Relaxed structures from a DFT study of Cr(CO)6 adsorbed on Ru(0001), with a quarter layer of O in hcp hollows (2×2)

They can include metastable forms and reference structures, such as a clean host or a free molecule. Learned potentials proposed many of the starting structures, and made any amorphous part.

A slab (C6CrO10Ru64), relaxed in r2SCAN+rVV10 with the first 32 atoms held:
81
Lattice="10.788 0 0 -5.394 9.3427 0 0 0 28" pbc="T T F"
Ru 0 1.557 5
Ru 2.697 1.557 5
Ru 5.394 1.557 5
Ru 8.091 1.557 5
Ru -1.349 3.893 5
Ru 1.349 3.893 5
Ru 4.045 3.893 5
Ru 6.743 3.893 5
Ru -2.697 6.229 5
Ru 0 6.229 5
Ru 2.697 6.229 5
Ru 5.394 6.229 5
Ru -4.045 8.564 5
Ru -1.349 8.564 5
Ru 1.349 8.564 5
Ru 4.045 8.564 5
Ru 1.349 0.779 7.126
Ru 4.045 0.779 7.126
Ru 6.743 0.779 7.126
Ru 9.44 0.779 7.126
Ru 0 3.114 7.126
Ru 2.697 3.114 7.126
Ru 5.394 3.114 7.126
Ru 8.091 3.114 7.126
Ru -1.349 5.45 7.126
Ru 1.349 5.45 7.126
Ru 4.045 5.45 7.126
Ru 6.743 5.45 7.126
Ru -2.697 7.786 7.126
Ru 0 7.786 7.126
Ru 2.697 7.786 7.126
Ru 5.394 7.786 7.126
Ru 0.014 1.549 9.228
Ru 5.387 1.55 9.229
Ru 1.323 3.906 9.25
Ru -2.695 6.238 9.229
Ru 2.703 6.226 9.204
Ru 4.021 8.58 9.25
Ru 2.703 1.5 9.281
Ru 8.096 1.528 9.252
Ru -1.32 3.903 9.252
Ru 4.073 3.904 9.253
Ru 6.72 3.906 9.251
Ru 0.004 6.198 9.251
Ru 5.399 6.2 9.253
Ru -3.992 8.588 9.281
Ru -1.399 8.594 9.278
Ru 1.377 8.577 9.251
Ru 8.091 3.115 11.245
Ru 6.842 0.75 11.337
Ru 9.345 0.752 11.336
Ru -0.024 3.21 11.336
Ru 2.696 3.153 11.262
Ru 5.42 3.211 11.335
Ru -1.273 5.378 11.336
Ru 1.271 5.405 11.332
Ru 4.13 5.401 11.337
Ru 6.672 5.379 11.335
Ru 0.033 7.767 11.261
Ru 5.36 7.767 11.262
Ru 2.697 7.875 11.332
Ru 1.352 0.777 11.553
Ru 4.043 0.777 11.554
Ru -2.697 7.788 11.554
O 2.703 6.225 12.461
O -0.19 1.668 12.555
O 5.589 1.665 12.552
O -2.693 6.006 12.552
C 2.702 1.795 12.984
C -4.249 8.44 12.983
C -1.139 8.444 12.98
O 2.699 2.972 13.374
O -0.12 7.855 13.373
O 5.518 7.855 13.374
Cr -2.694 9.342 13.802
C 1.384 0.758 14.947
C 4.015 0.758 14.947
C -2.695 7.822 14.946
O 0.597 1.212 15.629
O 4.803 1.214 15.627
O -2.695 6.912 15.626

A slab (C6CrO10Ru64), relaxed in r2SCAN+rVV10 with the first 32 atoms held:
81
Lattice="10.788 0 0 -5.394 9.3427 0 0 0 28" pbc="T T F"
Ru 0 1.557 5
Ru 2.697 1.557 5
Ru 5.394 1.557 5
Ru 8.091 1.557 5
Ru -1.349 3.893 5
Ru 1.349 3.893 5
Ru 4.045 3.893 5
Ru 6.743 3.893 5
Ru -2.697 6.229 5
Ru 0 6.229 5
Ru 2.697 6.229 5
Ru 5.394 6.229 5
Ru -4.045 8.564 5
Ru -1.349 8.564 5
Ru 1.349 8.564 5
Ru 4.045 8.564 5
Ru 1.349 0.779 7.126
Ru 4.045 0.779 7.126
Ru 6.743 0.779 7.126
Ru 9.44 0.779 7.126
Ru 0 3.114 7.126
Ru 2.697 3.114 7.126
Ru 5.394 3.114 7.126
Ru 8.091 3.114 7.126
Ru -1.349 5.45 7.126
Ru 1.349 5.45 7.126
Ru 4.045 5.45 7.126
Ru 6.743 5.45 7.126
Ru -2.697 7.786 7.126
Ru 0 7.786 7.126
Ru 2.697 7.786 7.126
Ru 5.394 7.786 7.126
Ru 0.008 1.544 9.208
Ru 5.404 1.551 9.227
Ru -2.696 6.228 9.205
Ru 2.713 6.229 9.208
Ru 2.7 1.527 9.262
Ru 8.101 1.511 9.277
Ru -1.322 3.9 9.252
Ru 1.333 3.902 9.251
Ru 4.073 3.905 9.262
Ru 6.719 3.909 9.258
Ru 0.007 6.202 9.252
Ru 5.397 6.2 9.259
Ru -4.02 8.576 9.259
Ru -1.374 8.576 9.258
Ru 1.393 8.579 9.277
Ru 4.003 8.589 9.269
Ru 1.44 0.74 11.347
Ru 3.954 0.753 11.341
Ru 2.702 3.111 11.252
Ru 8.093 3.143 11.261
Ru 0.02 3.21 11.324
Ru 5.371 3.207 11.341
Ru -1.25 5.393 11.328
Ru 1.276 5.385 11.324
Ru 4.125 5.39 11.347
Ru 6.671 5.399 11.346
Ru -0.023 7.77 11.261
Ru -2.688 7.873 11.346
Ru 5.399 7.783 11.387
Ru 9.4 0.744 11.451
Ru 2.707 7.837 11.451
Ru 6.773 0.761 11.554
O 0.121 1.634 12.497
O 2.691 6.085 12.497
O -2.647 6.2 12.457
O 5.227 1.654 12.554
C 8.093 1.766 13.078
C 1.17 8.457 13.078
C 5.759 7.579 13.231
O 8.12 2.957 13.377
O 0.152 7.838 13.377
Cr 2.762 9.306 13.717
O 6.041 7.42 14.334
C 9.671 0.533 14.718
C 3.032 7.708 14.716
C 7.033 0.609 15.041
O -0.256 0.893 15.372
O 3.155 6.783 15.369
O 6.302 1.029 15.811

A slab (C6CrO10Ru64), relaxed in rev-vdW-DF2 with the first 32 atoms held:
81
Lattice="10.8452 0 0 -5.4226 9.3922 0 0 0 28.1484" pbc="T T F"
Ru 0 1.565 5.027
Ru 2.711 1.565 5.027
Ru 5.423 1.565 5.027
Ru 8.134 1.565 5.027
Ru -1.356 3.914 5.027
Ru 1.356 3.914 5.027
Ru 4.066 3.914 5.027
Ru 6.779 3.914 5.027
Ru -2.711 6.262 5.027
Ru 0 6.262 5.027
Ru 2.711 6.262 5.027
Ru 5.423 6.262 5.027
Ru -4.066 8.609 5.027
Ru -1.356 8.609 5.027
Ru 1.356 8.609 5.027
Ru 4.066 8.609 5.027
Ru 1.356 0.783 7.164
Ru 4.066 0.783 7.164
Ru 6.779 0.783 7.164
Ru 9.49 0.783 7.164
Ru 0 3.131 7.164
Ru 2.711 3.131 7.164
Ru 5.423 3.131 7.164
Ru 8.134 3.131 7.164
Ru -1.356 5.479 7.164
Ru 1.356 5.479 7.164
Ru 4.066 5.479 7.164
Ru 6.779 5.479 7.164
Ru -2.711 7.827 7.164
Ru 0 7.827 7.164
Ru 2.711 7.827 7.164
Ru 5.423 7.827 7.164
Ru 2.718 1.509 9.33
Ru 8.139 1.537 9.299
Ru 0.015 1.557 9.278
Ru 5.416 1.558 9.28
Ru -1.328 3.924 9.299
Ru 1.332 3.927 9.298
Ru 4.093 3.924 9.301
Ru 6.756 3.926 9.299
Ru 0.004 6.232 9.298
Ru 5.427 6.234 9.301
Ru -2.709 6.271 9.28
Ru 2.717 6.258 9.253
Ru -4.015 8.633 9.33
Ru -1.405 8.639 9.328
Ru 1.383 8.622 9.299
Ru 4.044 8.624 9.298
Ru 8.134 3.131 11.306
Ru 2.711 3.171 11.324
Ru 0.036 7.806 11.323
Ru 5.388 7.808 11.324
Ru 6.877 0.755 11.396
Ru 9.399 0.758 11.395
Ru -0.024 3.222 11.395
Ru 5.448 3.224 11.394
Ru -1.282 5.408 11.395
Ru 1.281 5.435 11.391
Ru 4.15 5.431 11.396
Ru 6.71 5.41 11.394
Ru 2.712 7.914 11.391
Ru 1.359 0.781 11.614
Ru 4.067 0.782 11.614
Ru -2.711 7.827 11.614
O 2.718 6.258 12.528
O -0.191 1.676 12.624
O 5.621 1.674 12.619
O -2.706 6.036 12.619
C 2.717 1.801 13.044
C -4.268 8.487 13.045
C -1.144 8.488 13.037
O 2.713 2.985 13.444
O -0.119 7.896 13.44
O 5.55 7.898 13.444
Cr -2.704 9.388 13.867
C 1.413 0.749 15.033
C 4.037 0.75 15.018
C -2.697 7.87 15.018
O 0.634 1.198 15.741
O 4.827 1.198 15.714
O -2.689 6.96 15.713

A slab (C6CrO10Ru64), relaxed in vdW-DF2 with the first 32 atoms held:
81
Lattice="11.1785 0 0 -5.5893 9.6809 0 0 0 29.0136" pbc="T T F"
Ru 0 1.613 5.181
Ru 2.795 1.613 5.181
Ru 5.589 1.613 5.181
Ru 8.384 1.613 5.181
Ru -1.398 4.034 5.181
Ru 1.398 4.034 5.181
Ru 4.191 4.034 5.181
Ru 6.987 4.034 5.181
Ru -2.795 6.455 5.181
Ru 0 6.455 5.181
Ru 2.795 6.455 5.181
Ru 5.589 6.455 5.181
Ru -4.191 8.874 5.181
Ru -1.398 8.874 5.181
Ru 1.398 8.874 5.181
Ru 4.191 8.874 5.181
Ru 1.398 0.807 7.384
Ru 4.191 0.807 7.384
Ru 6.987 0.807 7.384
Ru 9.782 0.807 7.384
Ru 0 3.227 7.384
Ru 2.795 3.227 7.384
Ru 5.589 3.227 7.384
Ru 8.384 3.227 7.384
Ru -1.398 5.647 7.384
Ru 1.398 5.647 7.384
Ru 4.191 5.647 7.384
Ru 6.987 5.647 7.384
Ru -2.795 8.068 7.384
Ru 0 8.068 7.384
Ru 2.795 8.068 7.384
Ru 5.589 8.068 7.384
Ru 2.8 6.451 9.53
Ru 2.801 1.549 9.614
Ru 0.019 1.603 9.564
Ru 5.576 1.603 9.565
Ru 8.389 1.579 9.584
Ru -1.365 4.047 9.584
Ru 4.222 4.05 9.59
Ru 6.96 4.05 9.582
Ru 1.368 4.053 9.585
Ru 0.006 6.418 9.587
Ru 5.592 6.42 9.59
Ru -2.792 6.47 9.565
Ru -4.132 8.9 9.614
Ru -1.453 8.907 9.611
Ru 1.432 8.887 9.587
Ru 4.16 8.89 9.585
Ru 8.384 3.228 11.639
Ru 7.102 0.772 11.748
Ru 9.674 0.775 11.747
Ru -0.026 3.337 11.747
Ru 2.794 3.26 11.652
Ru 5.618 3.337 11.745
Ru -1.309 5.565 11.747
Ru 1.308 5.595 11.747
Ru 6.905 5.567 11.745
Ru 0.029 8.051 11.653
Ru 5.56 8.052 11.652
Ru 2.795 8.171 11.747
Ru 4.29 5.59 11.751
Ru 1.418 0.795 11.97
Ru 4.175 0.798 11.977
Ru -2.795 8.086 11.977
O 2.802 6.45 12.868
O -0.19 1.724 12.963
O 5.789 1.722 12.961
O -2.789 6.227 12.961
C 2.804 1.822 13.527
C -4.368 8.762 13.526
C -1.212 8.767 13.523
O 2.8 3.012 13.857
O -0.181 8.172 13.856
O 5.778 8.171 13.857
Cr -2.791 9.679 14.393
C 1.424 0.791 15.567
C 4.172 0.788 15.571
C -2.789 8.094 15.57
O 4.975 1.25 16.244
O 0.62 1.255 16.237
O -2.785 7.168 16.243

A slab (C6CrO10Ru64), relaxed in rev-vdW-DF2 with the first 32 atoms held:
81
Lattice="10.8452 0 0 -5.4226 9.3922 0 0 0 28.1484" pbc="T T F"
Ru 0 1.565 5.027
Ru 2.711 1.565 5.027
Ru 5.423 1.565 5.027
Ru 8.134 1.565 5.027
Ru -1.356 3.914 5.027
Ru 1.356 3.914 5.027
Ru 4.066 3.914 5.027
Ru 6.779 3.914 5.027
Ru -2.711 6.262 5.027
Ru 0 6.262 5.027
Ru 2.711 6.262 5.027
Ru 5.423 6.262 5.027
Ru -4.066 8.609 5.027
Ru -1.356 8.609 5.027
Ru 1.356 8.609 5.027
Ru 4.066 8.609 5.027
Ru 1.356 0.783 7.164
Ru 4.066 0.783 7.164
Ru 6.779 0.783 7.164
Ru 9.49 0.783 7.164
Ru 0 3.131 7.164
Ru 2.711 3.131 7.164
Ru 5.423 3.131 7.164
Ru 8.134 3.131 7.164
Ru -1.356 5.479 7.164
Ru 1.356 5.479 7.164
Ru 4.066 5.479 7.164
Ru 6.779 5.479 7.164
Ru -2.711 7.827 7.164
Ru 0 7.827 7.164
Ru 2.711 7.827 7.164
Ru 5.423 7.827 7.164
Ru 2.715 1.536 9.309
Ru 8.143 1.521 9.326
Ru 0.008 1.553 9.258
Ru 5.434 1.559 9.276
Ru -1.33 3.92 9.3
Ru 1.34 3.923 9.298
Ru 4.094 3.925 9.309
Ru 6.756 3.929 9.306
Ru 0.007 6.236 9.3
Ru 5.425 6.236 9.306
Ru -2.71 6.261 9.254
Ru 2.726 6.262 9.258
Ru -4.043 8.62 9.307
Ru -1.38 8.621 9.306
Ru 1.399 8.624 9.326
Ru 4.025 8.634 9.319
Ru 2.717 3.128 11.313
Ru 8.136 3.161 11.324
Ru -0.025 7.81 11.323
Ru 1.446 0.745 11.406
Ru 3.978 0.759 11.4
Ru 0.021 3.224 11.384
Ru 5.399 3.22 11.4
Ru -1.259 5.423 11.387
Ru 1.285 5.415 11.384
Ru 4.145 5.42 11.406
Ru 6.708 5.43 11.403
Ru 5.427 7.825 11.445
Ru -2.704 7.912 11.403
Ru 9.453 0.75 11.512
Ru 2.721 7.875 11.512
Ru 6.809 0.765 11.614
O -2.661 6.233 12.524
O 0.125 1.642 12.566
O 5.254 1.663 12.622
O 2.708 6.115 12.565
C 8.141 1.768 13.128
C 1.184 8.501 13.128
C 5.795 7.617 13.299
O 8.164 2.965 13.445
O 0.159 7.882 13.444
Cr 2.785 9.35 13.777
O 6.08 7.456 14.41
C 9.71 0.542 14.798
C 3.038 7.755 14.795
C 7.077 0.606 15.103
O -0.285 0.915 15.473
O 3.145 6.832 15.468
O 6.342 1.027 15.882

A slab (C6CrO10Ru64), relaxed in vdW-DF2 with the first 32 atoms held:
81
Lattice="11.1785 0 0 -5.5893 9.6809 0 0 0 29.0136" pbc="T T F"
Ru 0 1.613 5.181
Ru 2.795 1.613 5.181
Ru 5.589 1.613 5.181
Ru 8.384 1.613 5.181
Ru -1.398 4.034 5.181
Ru 1.398 4.034 5.181
Ru 4.191 4.034 5.181
Ru 6.987 4.034 5.181
Ru -2.795 6.455 5.181
Ru 0 6.455 5.181
Ru 2.795 6.455 5.181
Ru 5.589 6.455 5.181
Ru -4.191 8.874 5.181
Ru -1.398 8.874 5.181
Ru 1.398 8.874 5.181
Ru 4.191 8.874 5.181
Ru 1.398 0.807 7.384
Ru 4.191 0.807 7.384
Ru 6.987 0.807 7.384
Ru 9.782 0.807 7.384
Ru 0 3.227 7.384
Ru 2.795 3.227 7.384
Ru 5.589 3.227 7.384
Ru 8.384 3.227 7.384
Ru -1.398 5.647 7.384
Ru 1.398 5.647 7.384
Ru 4.191 5.647 7.384
Ru 6.987 5.647 7.384
Ru -2.795 8.068 7.384
Ru 0 8.068 7.384
Ru 2.795 8.068 7.384
Ru 5.589 8.068 7.384
Ru 0.004 1.6 9.538
Ru -2.795 6.454 9.528
Ru 2.808 6.458 9.538
Ru 2.793 1.582 9.592
Ru 5.602 1.606 9.556
Ru 8.39 1.565 9.628
Ru -1.371 4.046 9.596
Ru 1.372 4.048 9.586
Ru 4.219 4.051 9.592
Ru 6.962 4.052 9.594
Ru 0.003 6.425 9.596
Ru 5.592 6.423 9.592
Ru -4.164 8.887 9.592
Ru -1.426 8.886 9.594
Ru 1.443 8.893 9.628
Ru 4.152 8.898 9.612
Ru 2.796 3.226 11.647
Ru 4.08 0.777 11.741
Ru 0.015 3.335 11.74
Ru 5.559 3.339 11.741
Ru 8.381 3.25 11.666
Ru -1.287 5.584 11.745
Ru 1.311 5.581 11.74
Ru 6.903 5.587 11.749
Ru -0.021 8.058 11.666
Ru -2.784 8.17 11.749
Ru 9.723 0.744 11.839
Ru 1.5 0.765 11.756
Ru 4.28 5.579 11.756
Ru 2.82 8.149 11.839
Ru 5.608 8.057 11.815
Ru 7.04 0.776 11.96
O 0.086 1.672 12.894
O 5.422 1.71 12.939
O -2.75 6.428 12.861
O 2.787 6.35 12.894
C 5.938 7.862 13.71
C 8.245 1.869 13.826
C 1.106 8.867 13.826
O 8.31 3.066 13.945
O 0.101 8.213 13.946
Cr 8.336 0.027 14.388
O 6.192 7.713 14.831
C 10.022 0.579 15.258
C 3.108 7.971 15.26
O -0.231 0.926 15.84
O 3.268 6.997 15.842
C 7.334 0.607 15.907
O 6.688 0.981 16.785
